Relaxed surfaces of SrNi2 (P-3m1)

Miller indices refer to the conventional cell with roughly a = 4.0 Å, c = 13.8 Å. A slab's termination, or an adsorbate's site, needn't be the most stable one. Unless it was free, the lattice is the bulk crystal's, which may come from another functional.

A (0001) slab (6 Ni and 3 Sr atoms), relaxed in RPBE:
9
Lattice="4.0413 0 0 -2.0207 3.4999 0 0 0 25.4416" pbc="T T F"
Sr 2.021 1.167 7.654
Ni 0 0 9.739
Ni 0 2.333 10.045
Ni 2.021 1.167 10.471
Sr 0 0 12.721
Ni 0 2.333 14.97
Ni 2.021 1.167 15.397
Ni 0 0 15.703
Sr 0 2.333 17.788

A (0001) slab with H added as an adsorbate (1 H, 18 Ni and 9 Sr atoms), relaxed in RPBE with the first 15 atoms held:
28
Lattice="0 6.9998 0 -6.062 3.4999 0 0 0 25.4416" pbc="T T F"
Sr -2.021 1.167 6.404
Sr -4.041 4.667 6.404
Sr 0 4.667 6.404
Ni 0 0 8.489
Ni -2.021 3.5 8.489
Ni -4.041 7 8.489
Ni -4.041 2.333 8.795
Ni 0 2.333 8.795
Ni -2.021 5.833 8.795
Ni -2.021 1.167 9.221
Ni -4.041 4.667 9.221
Ni 0 4.667 9.221
Sr 0 0 11.471
Sr -2.021 3.5 11.471
Sr -4.041 7 11.471
Ni -4.051 2.339 13.736
Ni -6.052 5.839 13.736
Ni -2.021 5.822 13.736
Ni -2.021 1.167 13.995
Ni -4.041 4.667 14.2
Ni 0 4.667 14.2
Ni -0.008 0.005 14.44
Ni -2.021 3.491 14.44
Ni -4.033 7.004 14.44
Sr -3.943 2.276 16.57
Sr -0.099 2.276 16.57
Sr -2.021 5.947 16.57
H -2.021 1.167 17.693

A (0001) slab with H added as an adsorbate (1 H, 18 Ni and 9 Sr atoms), relaxed in RPBE with the first 15 atoms held:
28
Lattice="0 6.9998 0 -6.062 3.4999 0 0 0 25.4416" pbc="T T F"
Sr -2.021 1.167 6.404
Sr -4.041 4.667 6.404
Sr 0 4.667 6.404
Ni 0 0 8.489
Ni -2.021 3.5 8.489
Ni -4.041 7 8.489
Ni -4.041 2.333 8.795
Ni 0 2.333 8.795
Ni -2.021 5.833 8.795
Ni -2.021 1.167 9.221
Ni -4.041 4.667 9.221
Ni 0 4.667 9.221
Sr 0 0 11.471
Sr -2.021 3.5 11.471
Sr -4.041 7 11.471
Ni -4.057 2.342 13.702
Ni 0 2.316 13.702
Ni -2.005 5.842 13.702
Ni -2.031 1.173 14.081
Ni -4.031 4.672 14.081
Ni 0 4.655 14.081
Ni -2.021 3.5 14.434
Ni -4.041 7 14.434
Ni 0 0 14.658
H 0 0 16.35
Sr -3.989 2.303 16.536
Sr 0 2.393 16.536
Sr -2.073 5.803 16.536

A (0001) slab with CO added as an adsorbate (1 C, 18 Ni, 1 O and 9 Sr atoms), relaxed in RPBE with the first 15 atoms held:
29
Lattice="0 6.9998 0 -6.062 3.4999 0 0 0 25.4416" pbc="T T F"
Sr -2.021 1.167 6.404
Sr -4.041 4.667 6.404
Sr 0 4.667 6.404
Ni 0 0 8.489
Ni -2.021 3.5 8.489
Ni -4.041 7 8.489
Ni -4.041 2.333 8.795
Ni 0 2.333 8.795
Ni -2.021 5.833 8.795
Ni -2.021 1.167 9.221
Ni -4.041 4.667 9.221
Ni 0 4.667 9.221
Sr 0 0 11.471
Sr -2.021 3.5 11.471
Sr -4.041 7 11.471
Ni -0.003 2.336 13.729
Ni -2.018 5.836 13.729
Ni -4.041 9.33 13.727
Ni -4.041 4.667 14.097
Ni -2.021 1.168 14.171
Ni 0 4.667 14.171
Ni -6.06 3.502 14.454
Ni -2.022 3.502 14.454
Ni -4.041 6.999 14.454
Sr -4.041 2.376 16.546
Sr -6.027 5.814 16.549
Sr -2.056 5.814 16.549
C -4.041 4.66 18.572
O -4.041 4.66 19.747

A (0001) slab with CO added as an adsorbate (1 C, 18 Ni, 1 O and 9 Sr atoms), relaxed in RPBE with the first 15 atoms held:
29
Lattice="0 6.9998 0 -6.062 3.4999 0 0 0 25.4416" pbc="T T F"
Sr -2.021 1.167 6.404
Sr -4.041 4.667 6.404
Sr 0 4.667 6.404
Ni 0 0 8.489
Ni -2.021 3.5 8.489
Ni -4.041 7 8.489
Ni -4.041 2.333 8.795
Ni 0 2.333 8.795
Ni -2.021 5.833 8.795
Ni -2.021 1.167 9.221
Ni -4.041 4.667 9.221
Ni 0 4.667 9.221
Sr 0 0 11.471
Sr -2.021 3.5 11.471
Sr -4.041 7 11.471
Ni -4.04 2.338 13.721
Ni -6.058 5.832 13.721
Ni -2.026 5.83 13.724
Ni -2.022 1.167 14.116
Ni 0 4.665 14.116
Ni -4.04 4.667 14.176
Ni -0.001 6.999 14.441
Ni -2.017 3.498 14.47
Ni -4.041 7.004 14.47
Sr -0.01 2.339 16.559
Sr -1.985 5.854 16.561
Sr -4.042 9.322 16.559
C -0.128 6.926 18.118
O -5.171 4.014 18.46

A (0001) slab with CO added as an adsorbate (1 C, 18 Ni, 1 O and 9 Sr atoms), relaxed in RPBE with the first 15 atoms held:
29
Lattice="0 6.9998 0 -6.062 3.4999 0 0 0 25.4416" pbc="T T F"
Sr -2.021 1.167 6.404
Sr -4.041 4.667 6.404
Sr 0 4.667 6.404
Ni 0 0 8.489
Ni -2.021 3.5 8.489
Ni -4.041 7 8.489
Ni -4.041 2.333 8.795
Ni 0 2.333 8.795
Ni -2.021 5.833 8.795
Ni -2.021 1.167 9.221
Ni -4.041 4.667 9.221
Ni 0 4.667 9.221
Sr 0 0 11.471
Sr -2.021 3.5 11.471
Sr -4.041 7 11.471
Ni -4.041 2.333 13.734
Ni 0 2.333 13.699
Ni -2.021 5.833 13.734
Ni -2.02 1.167 14.16
Ni -4.042 4.667 14.16
Ni 0 4.666 14.16
Ni -2.023 3.501 14.455
Ni -4.039 7.001 14.455
Ni 0 6.997 14.455
Sr 0 2.333 16.52
Sr -4.041 2.333 16.554
Sr -2.021 5.833 16.554
C 0 2.333 19.351
O 0 2.333 20.505
